Relaxed structures from a DFT study of these cases:
- N on O's site near the interface of amorphous HfO2 on amorphous InGaZn4O7
- N on O's site with added H near the interface of amorphous HfO2 on amorphous InGaZn4O7

They can include metastable forms and reference structures, such as a clean host or a free molecule. Learned potentials proposed many of the starting structures, and made any amorphous part.

A periodic cell (Ga11HHf40In11NO156Zn44, charge +4), relaxed in r2SCAN:
264
Lattice="11 0 0 0 11 0 0 0 26.5684" pbc="T T T"
O 4.351 8.552 0.209
O 10.952 7.109 0.586
In 1.506 2.467 0.82
O 9.707 9.5 0.849
O 2.831 6.443 0.86
O 6.766 8.884 0.953
Zn 0.196 10.734 1.004
Zn 7.366 7.037 1.062
Zn 5.914 1.741 1.376
O 1.118 4.398 1.422
O 6.241 5.48 1.351
Zn 2.824 8.379 1.48
O 5.171 10.928 1.526
In 7.959 10.47 1.555
O 1.831 9.955 1.742
O 10.91 1.491 1.991
Zn 4.547 6.021 1.997
Zn 10.191 8.038 2.112
Zn 3.362 0.071 2.18
O 7.807 1.33 2.43
O 2.647 1.905 2.538
Zn 5.483 9.118 2.512
O 5.472 3.171 2.59
O 8.959 3.969 2.623
Zn 1.833 5.61 2.625
Zn 7.003 4.267 2.689
O 8.599 7.06 2.741
Ga 9.357 2.21 2.766
O 4.228 7.723 2.947
O 3.49 5.279 3.628
O 7.084 9.82 3.582
Zn 1.039 1.656 3.651
In 3.868 3.122 3.823
O 0.407 6.202 3.887
In 9.279 5.481 4.013
O 10.322 9.024 3.954
O 4.136 10.574 4.008
Zn 8.142 8.38 4.147
Zn 5.978 0.205 4.401
O 10.125 1.75 4.494
O 7.305 4.853 4.638
Ga 3.679 6.97 4.668
O 2.251 8.327 4.709
Ga 0.485 7.844 4.793
Zn 10.322 10.801 4.814
O 5.274 2.005 5.04
O 1.976 3.056 5.053
Ga 2.863 10.016 5.13
O 1.385 0.216 5.189
Zn 1.187 4.873 5.396
Zn 6.596 3.314 5.481
O 8.434 7.219 5.689
O 5.179 7.377 5.676
O 10.254 4.591 5.835
Zn 6.586 6.099 6.016
O 2.534 6.07 6.112
Zn 9.723 2.717 6.173
Ga 1.696 1.712 6.305
O 9.194 10.559 6.346
O 6.261 10.819 6.459
O 0.05 7.612 6.577
Zn 5.45 8.986 6.707
Zn 5.027 1.328 6.818
O 7.892 2.396 6.832
O 5.357 4.479 6.77
Zn 9.214 8.755 6.807
O 3.538 9.655 6.846
Ga 7.851 0.52 7.161
In 9.581 6.088 7.234
O 3.15 1.3 7.328
Zn 3.744 5.278 7.432
O 0.308 2.038 7.475
Zn 1.871 7.478 7.46
O 7.633 5.525 7.858
N 1.579 9.435 8.243
O 0.483 10.014 8.153
In 6.54 3.843 8.428
O 6.157 8.473 8.425
Ga 3.121 10.699 8.401
O 8.975 7.876 8.53
O 5.372 2.111 8.565
Zn 0.608 3.677 8.738
O 3.291 6.896 8.7
O 2.536 4.171 8.828
O 10.757 5.365 8.766
O 8.088 0.244 8.967
Zn 3.397 2.485 9.125
Ga 0.359 0.954 9.255
In 7.038 6.79 9.448
O 2.17 0.884 9.683
Zn 4.423 8.202 9.653
O 4.345 10.245 9.716
O 10.491 2.449 9.906
O 5.38 5.178 9.904
In 10.025 8.893 9.94
In 6.851 9.791 10.02
Zn 5.824 1.589 10.332
Zn 8.528 1.644 10.327
O 7.327 3.284 10.435
In 3.239 5.581 10.381
Ga 10.379 5.96 10.444
O 10.657 10.755 10.506
O 0.377 7.496 10.67
O 8.539 6.227 10.862
O 6.069 8.019 10.917
O 4.136 2.402 10.997
O 6.819 0.402 11.319
Zn 5.571 3.954 11.415
O 8.54 9.148 11.382
H 1.023 10.394 11.364
In 3.54 0.128 11.529
O 3.595 7.428 11.497
Zn 8.477 4.43 11.682
O 10.557 4.638 11.708
Zn 10.815 2.682 11.839
Zn 1.819 8.107 11.895
O 1.735 10.085 11.986
O 2.438 4.761 12.143
Zn 9.388 10.751 12.173
O 9.114 1.694 12.281
Zn 2.799 2.759 12.47
Zn 8.181 7.552 12.527
Ga 5.049 8.017 12.62
O 4.8 9.859 12.646
O 1.065 1.936 13.027
Zn 0.619 5.505 13.14
O 5.143 4.157 13.233
Zn 6.394 10.925 13.166
O 3.811 1.103 13.379
O 6.47 7.052 13.397
O 8.218 4.189 13.554
O 1.392 7.259 13.556
Zn 3.486 5.08 13.835
O 9.472 6.763 13.808
O 10.2 10.04 13.77
Zn 0.967 0.04 13.852
O 6.595 1.745 13.936
Ga 8.329 2.367 13.9
Zn 6.527 5.152 14.051
Zn 10.704 8.184 14.265
O 7.229 9.589 14.272
O 2.955 3.246 14.462
O 10.941 4.395 14.64
O 4.457 8.188 14.587
Zn 4.033 10.332 14.596
Hf 4.837 2.306 14.769
O 2.148 9.826 14.887
Hf 1.126 2.815 15.081
O 9.381 1.575 15.177
Hf 2.49 7.783 15.345
Hf 9.281 5.382 15.363
Hf 8.792 10.35 15.386
O 3.001 5.833 15.512
Hf 6.514 7.899 15.511
O 7.276 5.97 15.649
O 1.006 0.976 15.684
O 4.742 0.703 15.997
O 0.572 7.739 16.018
O 5.092 3.859 16.054
O 8.475 8.387 16.135
O 8.228 3.82 16.195
O 7.575 0.469 16.544
O 10.381 9.954 16.501
O 1.823 3.43 16.865
O 5.824 9.137 16.941
Hf 1.38 10.369 16.947
O 5.324 6.574 17
O 2.865 8.78 17.125
Hf 8.761 2.121 17.206
Hf 3.371 4.757 17.242
O 9.774 6.042 17.19
Hf 6.596 4.734 17.394
Hf 10.146 8.045 17.463
Hf 5.852 0.093 17.672
O 2.003 0.788 18.135
O 10.221 3.517 18.081
Hf 4.451 7.94 18.169
O 10.152 0.999 18.258
O 7.232 2.857 18.29
O 4.886 4.283 18.533
O 2.986 6.318 18.456
Hf 0.891 2.356 18.551
O 0.393 9.387 18.593
O 7.632 5.832 18.771
O 8.777 8.652 18.919
O 4.71 9.896 18.931
O 7.448 0.251 19.015
O 5.09 1.498 19.211
Hf 9.518 5.126 19.219
O 2.299 3.85 19.257
O 0.284 6.864 19.349
Hf 9.32 10.608 19.563
O 5.57 7.434 19.841
Hf 4.163 3.228 20.116
Hf 1.784 5.668 20.203
Hf 7.16 1.967 20.301
Hf 7.624 7.684 20.286
O 8.606 3.622 20.375
Hf 1.025 8.756 20.387
O 0.583 1.998 20.52
O 2.363 10.301 20.539
Hf 4.324 10.951 20.55
O 8.936 1.105 20.839
O 10.9 4.68 20.759
O 2.635 7.548 20.852
O 8.934 6.394 20.952
O 10.828 10.313 21.033
O 5.878 3.397 21.119
O 3.304 1.656 21.162
O 3.558 4.988 21.261
O 8.298 9.498 21.284
O 6.123 0.501 21.44
Hf 9.954 2.723 21.577
Hf 4.661 7.322 21.701
Hf 1.556 0.709 21.819
O 4.666 9.407 21.884
O 10.92 7.937 22.071
O 6.674 7.947 22.171
O 1.358 5.85 22.402
Hf 10.157 5.88 22.507
O 7.843 2.492 22.69
O 5.732 5.849 22.711
Hf 6.538 10.003 22.709
Hf 9.841 9.824 22.829
O 10.811 1.1 22.944
O 1.694 3.18 22.939
Hf 6.515 4.019 22.983
O 1.609 9.685 22.958
O 10.26 3.898 23.209
Hf 2.917 4.598 23.195
O 3.577 7.219 23.437
Hf 1.559 7.688 23.404
O 8.246 5.434 23.463
O 4.599 3.418 23.636
O 8.238 10.812 23.584
O 2.391 0.933 23.745
O 8.837 8.182 23.763
Hf 7.069 7.033 24.101
O 5.684 0.537 24.253
Hf 0.481 2.42 24.472
O 10.983 6.682 24.515
O 6.027 8.842 24.531
Hf 7.732 1.455 24.645
O 10.757 9.649 24.716
Hf 4.043 1.819 24.845
Zn 9.066 4.084 24.892
Hf 1.82 10.389 24.934
O 7.128 3.514 24.988
O 2.497 5.576 24.975
O 9.511 2.02 25.127
O 5.569 6.096 25.336
O 2.127 8.374 25.27
O 2.346 2.867 25.541
Hf 3.858 7.098 25.525
Hf 9.849 8.065 25.608
O 10.897 4.066 25.699
O 3.621 10.96 25.792
O 8.201 6.954 25.898
O 0.832 0.821 26.04
Hf 5.515 10.126 26.064
Zn 5.859 4.347 26.269
Hf 0.973 5.589 26.316
O 7.207 0.389 26.357
O 5.02 2.579 26.409

A periodic cell (Ga11HHf40In11NO156Zn44, charge +4, net moment 2 μB), relaxed in r2SCAN:
264
Lattice="11 0 0 0 11 0 0 0 26.5684" pbc="T T T"
O 4.371 8.547 0.211
O 10.944 7.106 0.597
In 1.454 2.471 0.84
O 2.839 6.448 0.842
O 9.701 9.501 0.842
O 6.763 8.907 0.966
Zn 0.18 10.741 1.016
Zn 7.387 7.063 1.126
O 6.229 5.51 1.348
Zn 5.919 1.748 1.445
O 1.122 4.414 1.443
Zn 2.847 8.375 1.516
O 5.158 10.947 1.546
O 1.858 9.972 1.632
In 7.971 10.473 1.601
O 10.858 1.511 1.986
Zn 4.512 5.99 2.008
Zn 10.148 8.022 2.129
Zn 3.345 0.072 2.232
O 7.79 1.385 2.372
O 2.606 1.907 2.546
O 5.375 3.23 2.536
Zn 5.515 9.099 2.539
O 8.913 4.051 2.664
Zn 6.946 4.291 2.717
Zn 1.744 5.589 2.724
Ga 9.318 2.293 2.768
O 8.538 7.146 2.786
O 4.246 7.722 2.936
O 3.455 5.298 3.622
O 7.074 9.853 3.599
Zn 0.99 1.73 3.662
In 3.805 3.14 3.831
O 0.341 6.235 3.922
O 10.315 9.065 3.919
In 9.16 5.565 4.117
O 4.058 10.576 4.072
Zn 8.207 8.507 4.331
Zn 5.9 0.159 4.448
O 10.073 1.841 4.486
O 7.169 4.853 4.632
O 2.23 8.338 4.599
Ga 3.667 6.983 4.663
Zn 10.277 10.876 4.726
Ga 0.463 7.886 4.783
O 5.205 2.006 5.013
O 1.304 0.236 5.134
O 1.931 3.092 5.068
Ga 2.774 10.012 5.188
Zn 6.493 3.332 5.503
Zn 1.109 4.921 5.501
O 8.453 7.1 5.633
O 5.15 7.387 5.69
O 10.19 4.705 5.916
O 2.525 6.112 6.116
Zn 6.567 6.117 6.072
O 8.954 10.504 6.062
Zn 9.659 2.831 6.19
Ga 1.592 1.716 6.299
O 6.115 10.808 6.498
O 0.153 7.793 6.611
Zn 4.867 1.327 6.777
O 7.807 2.412 6.805
O 5.333 4.481 6.834
Zn 5.352 8.957 6.798
O 3.299 9.443 6.926
Ga 7.768 0.519 7.047
Zn 9.809 9.231 7.135
O 3.019 1.139 7.271
In 9.509 6.332 7.304
O 0.216 2.183 7.41
Zn 2.067 7.702 7.379
Zn 3.707 5.296 7.459
O 7.592 5.566 7.936
O 0.331 10.401 7.959
In 6.562 3.756 8.429
Ga 2.836 10.62 8.441
O 5.268 2.093 8.513
O 6.181 8.38 8.452
O 9.13 8.19 8.622
N 1.201 9.52 8.622
Zn 0.533 3.727 8.699
O 3.333 6.984 8.727
O 8.221 0.246 8.806
O 2.499 4.193 8.84
O 10.67 5.423 8.761
Ga 0.239 0.967 9.225
Zn 3.321 2.484 9.172
In 6.813 6.577 9.607
O 2.063 0.985 9.674
Zn 4.507 8.33 9.7
O 4.207 10.323 9.684
In 7.431 9.51 9.828
Zn 5.589 0.921 9.941
O 10.403 2.467 9.87
O 5.302 5.055 9.978
In 10.531 8.792 10.046
Zn 8.365 1.567 10.338
O 7.34 3.265 10.417
In 3.213 5.628 10.378
Ga 10.336 5.856 10.487
O 10.715 10.787 10.603
O 8.501 6.157 10.882
O 0.534 7.207 10.886
O 4.149 2.199 11.004
O 6.196 8.081 10.96
O 6.885 0.198 11.072
Zn 5.575 3.593 11.373
O 8.844 9 11.389
H 0.993 10.413 11.407
O 3.691 7.449 11.51
In 3.464 0.134 11.588
Zn 8.461 4.334 11.678
O 10.531 4.541 11.749
Zn 10.787 2.576 11.79
Zn 1.938 8.072 12.016
O 1.712 10.043 12.019
O 2.456 4.756 12.141
Zn 9.472 10.694 12.175
O 9.07 1.616 12.272
Zn 2.786 2.765 12.453
Zn 8.241 7.486 12.512
Ga 5.132 8.051 12.618
O 4.796 9.884 12.647
O 1.056 1.923 13.028
Zn 6.479 10.864 12.971
Zn 0.622 5.48 13.115
O 5.162 4.068 13.198
O 6.506 7.027 13.403
O 3.732 1.08 13.457
O 8.226 4.137 13.573
O 1.437 7.214 13.641
O 6.577 1.662 13.834
Zn 3.531 5.065 13.809
O 9.524 6.721 13.827
O 10.245 10.015 13.816
Zn 1.001 0.027 13.877
Ga 8.308 2.307 13.871
Zn 6.527 5.114 13.999
O 7.241 9.572 14.22
Zn 10.738 8.156 14.284
O 2.97 3.256 14.466
O 4.494 8.189 14.592
Zn 4.086 10.328 14.61
Hf 4.851 2.28 14.73
O 10.975 4.375 14.666
O 2.192 9.817 14.918
Hf 1.151 2.794 15.07
O 9.36 1.546 15.168
Hf 9.294 5.331 15.351
Hf 2.543 7.773 15.375
Hf 8.782 10.339 15.353
O 3.067 5.822 15.507
Hf 6.527 7.861 15.496
O 7.283 5.928 15.626
O 0.99 0.961 15.705
O 4.775 0.703 16.009
O 5.122 3.829 16.049
O 0.617 7.836 16.071
O 8.471 8.369 16.117
O 8.242 3.794 16.226
O 7.572 0.455 16.533
O 10.323 9.981 16.549
O 1.854 3.393 16.877
O 5.835 9.115 16.931
Hf 1.356 10.326 16.934
O 5.368 6.556 17.008
Hf 8.774 2.082 17.201
Hf 3.408 4.71 17.207
O 9.802 6.033 17.168
O 2.89 8.759 17.169
Hf 6.619 4.712 17.383
Hf 10.113 8.042 17.44
Hf 5.867 0.062 17.655
O 1.998 0.731 18.14
O 10.252 3.504 18.084
Hf 4.479 7.917 18.175
O 10.164 1.002 18.294
O 7.251 2.825 18.295
O 3.01 6.264 18.437
Hf 0.918 2.32 18.546
O 4.911 4.249 18.532
O 0.358 9.372 18.611
O 7.673 5.808 18.782
O 8.777 8.621 18.934
O 7.484 0.228 19.003
O 4.759 9.859 18.952
O 5.107 1.471 19.219
Hf 9.56 5.095 19.213
O 2.322 3.798 19.287
O 0.309 6.83 19.377
Hf 9.349 10.578 19.562
O 5.602 7.394 19.847
Hf 4.184 3.199 20.109
Hf 1.831 5.644 20.179
Hf 7.188 1.938 20.268
Hf 7.648 7.63 20.289
O 8.628 3.588 20.381
Hf 1.046 8.719 20.368
O 0.613 1.97 20.536
O 2.389 10.262 20.536
Hf 4.351 10.924 20.552
O 10.929 4.649 20.767
O 2.683 7.536 20.805
O 8.948 1.071 20.86
O 8.951 6.349 20.995
O 10.862 10.29 21.048
O 5.909 3.358 21.124
O 3.325 1.623 21.18
O 3.615 5 21.241
O 8.326 9.467 21.299
O 6.158 0.472 21.434
Hf 9.979 2.687 21.576
Hf 4.683 7.308 21.69
Hf 1.577 0.66 21.811
O 4.69 9.386 21.9
O 10.952 7.929 22.078
O 6.696 7.923 22.174
O 1.392 5.858 22.39
Hf 10.22 5.853 22.504
O 7.892 2.485 22.744
O 5.779 5.825 22.701
Hf 6.576 9.975 22.695
Hf 9.865 9.781 22.826
O 10.851 1.107 22.961
O 1.791 3.241 23.019
Hf 6.534 3.99 22.962
O 1.663 9.683 22.985
O 10.323 3.876 23.206
Hf 3.012 4.674 23.197
O 3.584 7.144 23.427
Hf 1.574 7.687 23.422
O 8.279 5.365 23.544
O 4.646 3.418 23.646
O 8.274 10.783 23.6
O 2.393 0.946 23.761
O 8.862 8.141 23.759
Hf 7.088 7.024 24.116
O 5.725 0.548 24.242
Hf 0.574 2.419 24.464
O 0.009 6.667 24.527
O 6.057 8.834 24.533
Hf 7.733 1.392 24.662
O 10.788 9.611 24.711
Hf 4.055 1.8 24.811
Zn 9.109 4.019 24.849
O 7.148 3.471 25.035
O 2.523 5.549 25.001
Hf 1.84 10.381 24.966
O 9.521 2.073 25.129
O 5.58 6.076 25.317
O 2.165 8.363 25.271
O 2.439 2.809 25.627
Hf 3.869 7.086 25.552
Hf 9.854 8.054 25.629
O 10.97 4.035 25.702
O 3.662 10.961 25.767
O 8.184 6.981 25.924
O 0.812 0.822 26.021
Hf 5.543 10.102 26.091
O 7.254 0.329 26.349
Zn 5.913 4.391 26.301
Hf 1.001 5.6 26.344
O 5.186 2.578 26.361

A periodic cell (Ga11HHf40In11NO156Zn44, charge +2), relaxed in r2SCAN:
264
Lattice="11 0 0 0 11 0 0 0 26.5684" pbc="T T T"
O 4.364 8.55 0.201
O 10.934 7.112 0.595
In 1.494 2.475 0.827
O 2.84 6.441 0.83
O 9.694 9.514 0.838
O 6.762 8.909 0.96
Zn 0.177 10.752 1.021
Zn 7.37 7.057 1.119
O 6.216 5.496 1.339
Zn 5.877 1.763 1.443
O 1.134 4.413 1.432
Zn 2.848 8.376 1.507
O 5.163 10.94 1.543
O 1.852 9.97 1.639
In 7.954 10.491 1.587
O 10.875 1.532 1.978
Zn 4.512 5.993 2.018
Zn 10.133 8.028 2.125
Zn 3.345 0.074 2.22
O 7.796 1.402 2.359
O 2.619 1.916 2.542
Zn 5.511 9.106 2.542
O 5.388 3.221 2.595
O 8.922 4.064 2.65
Zn 6.953 4.289 2.708
Zn 1.742 5.589 2.719
Ga 9.327 2.304 2.752
O 8.525 7.153 2.783
O 4.236 7.727 2.936
O 3.443 5.313 3.639
O 7.077 9.865 3.594
Zn 0.996 1.756 3.66
In 3.801 3.15 3.857
O 0.338 6.253 3.893
O 10.312 9.084 3.896
O 4.073 10.57 4.04
In 9.146 5.576 4.115
Zn 5.901 0.168 4.449
Zn 8.21 8.528 4.35
O 10.075 1.851 4.471
O 7.167 4.824 4.632
O 2.222 8.366 4.601
Ga 3.64 7.003 4.683
Zn 10.294 10.888 4.723
Ga 0.458 7.899 4.764
O 1.332 0.264 5.119
O 5.17 1.989 5.054
O 1.936 3.112 5.067
Ga 2.797 10.031 5.183
Zn 6.47 3.314 5.503
Zn 1.103 4.954 5.522
O 8.387 7.088 5.622
O 5.141 7.382 5.689
O 10.18 4.733 5.895
Zn 6.556 6.105 6.057
O 2.492 6.165 6.149
O 8.976 10.494 6.054
Zn 9.666 2.853 6.178
Ga 1.601 1.727 6.309
O 6.15 10.806 6.488
O 0.07 7.773 6.555
Zn 4.844 1.258 6.808
O 7.814 2.414 6.795
O 5.323 4.487 6.844
Zn 5.369 8.953 6.8
O 3.403 9.539 6.892
Ga 7.797 0.52 7.033
Zn 9.921 9.305 7.176
O 2.997 1.18 7.346
In 9.493 6.373 7.296
O 0.207 2.226 7.362
Zn 3.705 5.345 7.456
Zn 1.992 7.797 7.493
O 7.599 5.551 7.946
O 0.413 10.426 7.96
In 6.567 3.737 8.421
O 6.222 8.361 8.442
O 5.3 2.062 8.521
Ga 2.797 10.562 8.464
O 9.183 8.225 8.642
Zn 0.524 3.699 8.694
O 10.65 5.405 8.744
O 3.381 6.967 8.738
N 1.3 9.347 8.681
O 8.249 0.235 8.79
O 2.497 4.177 8.858
Zn 3.322 2.455 9.162
Ga 0.266 0.863 9.262
In 6.803 6.55 9.611
O 2.089 0.947 9.746
Zn 4.538 8.331 9.689
O 4.232 10.31 9.679
O 10.425 2.398 9.848
In 7.527 9.46 9.799
Zn 5.619 0.854 9.921
O 5.314 5.027 9.996
In 10.669 8.795 10.039
Zn 8.396 1.542 10.323
O 7.355 3.233 10.413
In 3.222 5.611 10.378
Ga 10.325 5.838 10.471
O 10.725 10.786 10.697
O 8.492 6.124 10.883
O 0.546 7.139 10.939
O 4.162 2.191 11.006
O 6.216 8.075 10.953
O 6.932 0.15 11.057
Zn 5.588 3.556 11.372
O 8.906 8.95 11.385
O 3.707 7.426 11.527
H 0.98 10.391 11.46
In 3.445 0.129 11.563
Zn 8.47 4.295 11.67
O 10.527 4.502 11.724
Zn 10.792 2.531 11.766
Zn 1.958 8.05 12.03
O 2.456 4.748 12.148
O 1.715 10.019 12.066
Zn 9.443 10.656 12.193
O 9.069 1.599 12.284
Zn 2.791 2.755 12.438
Zn 8.263 7.46 12.493
Ga 5.152 8.051 12.606
O 4.798 9.881 12.635
Zn 6.485 10.857 12.95
O 1.062 1.911 13.023
Zn 0.618 5.472 13.082
O 5.167 4.062 13.199
O 6.524 7.034 13.402
O 3.736 1.068 13.451
O 8.226 4.128 13.571
O 1.444 7.2 13.662
O 6.576 1.655 13.828
Zn 3.528 5.055 13.813
O 9.537 6.704 13.827
O 10.243 10.002 13.841
Zn 1.009 0.005 13.871
Ga 8.309 2.296 13.874
Zn 6.532 5.118 13.983
O 7.236 9.583 14.232
Zn 10.744 8.142 14.293
O 2.966 3.244 14.457
O 4.504 8.187 14.594
Zn 4.094 10.326 14.594
Hf 4.848 2.273 14.723
O 10.976 4.365 14.652
O 2.208 9.81 14.929
Hf 1.143 2.777 15.053
O 9.361 1.545 15.178
Hf 9.294 5.316 15.344
Hf 2.559 7.767 15.382
Hf 8.784 10.334 15.365
O 3.071 5.812 15.515
Hf 6.533 7.86 15.502
O 7.284 5.921 15.618
O 0.989 0.943 15.694
O 4.779 0.701 16.01
O 5.106 3.817 16.053
O 0.631 7.857 16.084
O 8.48 8.36 16.114
O 8.234 3.785 16.223
O 7.571 0.457 16.539
O 10.317 9.979 16.575
O 1.845 3.377 16.86
O 5.848 9.118 16.942
Hf 1.357 10.315 16.932
O 5.378 6.567 17.004
Hf 8.765 2.083 17.216
Hf 3.395 4.694 17.215
O 9.811 6.031 17.151
O 2.901 8.756 17.176
Hf 6.616 4.708 17.38
Hf 10.127 8.034 17.457
Hf 5.867 0.071 17.665
O 1.998 0.727 18.13
O 10.252 3.506 18.074
Hf 4.487 7.916 18.182
O 10.168 1.005 18.29
O 7.247 2.833 18.306
O 3.012 6.265 18.432
Hf 0.913 2.316 18.539
O 4.908 4.258 18.532
O 0.372 9.368 18.623
O 7.672 5.801 18.755
O 8.771 8.633 18.922
O 7.484 0.246 19.01
O 4.757 9.864 18.954
O 5.101 1.475 19.216
Hf 9.555 5.104 19.203
O 2.322 3.81 19.256
O 0.298 6.832 19.353
Hf 9.349 10.585 19.566
O 5.604 7.401 19.855
Hf 4.186 3.207 20.114
Hf 1.82 5.647 20.176
Hf 7.191 1.953 20.308
Hf 7.647 7.667 20.304
O 8.639 3.602 20.371
Hf 1.049 8.735 20.391
O 0.616 1.977 20.524
O 2.386 10.278 20.547
Hf 4.347 10.934 20.554
O 8.964 1.084 20.85
O 10.928 4.656 20.758
O 2.682 7.532 20.793
O 8.957 6.372 20.955
O 10.859 10.301 21.048
O 5.9 3.383 21.122
O 3.326 1.636 21.177
O 3.576 4.971 21.253
O 8.329 9.479 21.287
O 6.148 0.483 21.437
Hf 9.987 2.707 21.574
Hf 4.676 7.321 21.708
Hf 1.578 0.685 21.829
O 4.684 9.4 21.898
O 10.938 7.934 22.08
O 6.692 7.945 22.183
O 1.38 5.86 22.39
Hf 10.187 5.862 22.5
O 7.859 2.491 22.685
O 5.748 5.841 22.698
Hf 6.556 10.001 22.728
Hf 9.857 9.824 22.837
O 10.832 1.096 22.946
O 1.72 3.192 22.953
Hf 6.535 4.015 22.987
O 1.65 9.673 22.982
O 10.281 3.891 23.206
Hf 2.943 4.61 23.193
O 3.579 7.209 23.434
Hf 1.557 7.68 23.437
O 8.268 5.439 23.472
O 4.619 3.42 23.642
O 8.259 10.826 23.574
O 2.386 0.937 23.764
O 8.835 8.201 23.782
Hf 7.082 7.032 24.117
O 5.705 0.539 24.241
Hf 0.514 2.412 24.477
O 10.976 6.68 24.523
O 6.043 8.845 24.536
Hf 7.744 1.451 24.662
O 10.779 9.637 24.717
Hf 4.063 1.819 24.854
Zn 9.099 4.078 24.892
O 7.154 3.517 24.989
O 2.484 5.581 24.96
Hf 1.839 10.384 24.967
O 9.53 2.025 25.119
O 5.57 6.083 25.315
O 2.134 8.363 25.29
Hf 3.864 7.09 25.543
O 2.378 2.858 25.563
Hf 9.839 8.076 25.63
O 10.934 4.06 25.706
O 3.647 10.96 25.783
O 8.186 6.973 25.922
O 0.832 0.826 26.037
Hf 5.536 10.12 26.087
O 7.244 0.349 26.334
Zn 5.887 4.349 26.281
Hf 0.987 5.608 26.34
O 5.07 2.562 26.403
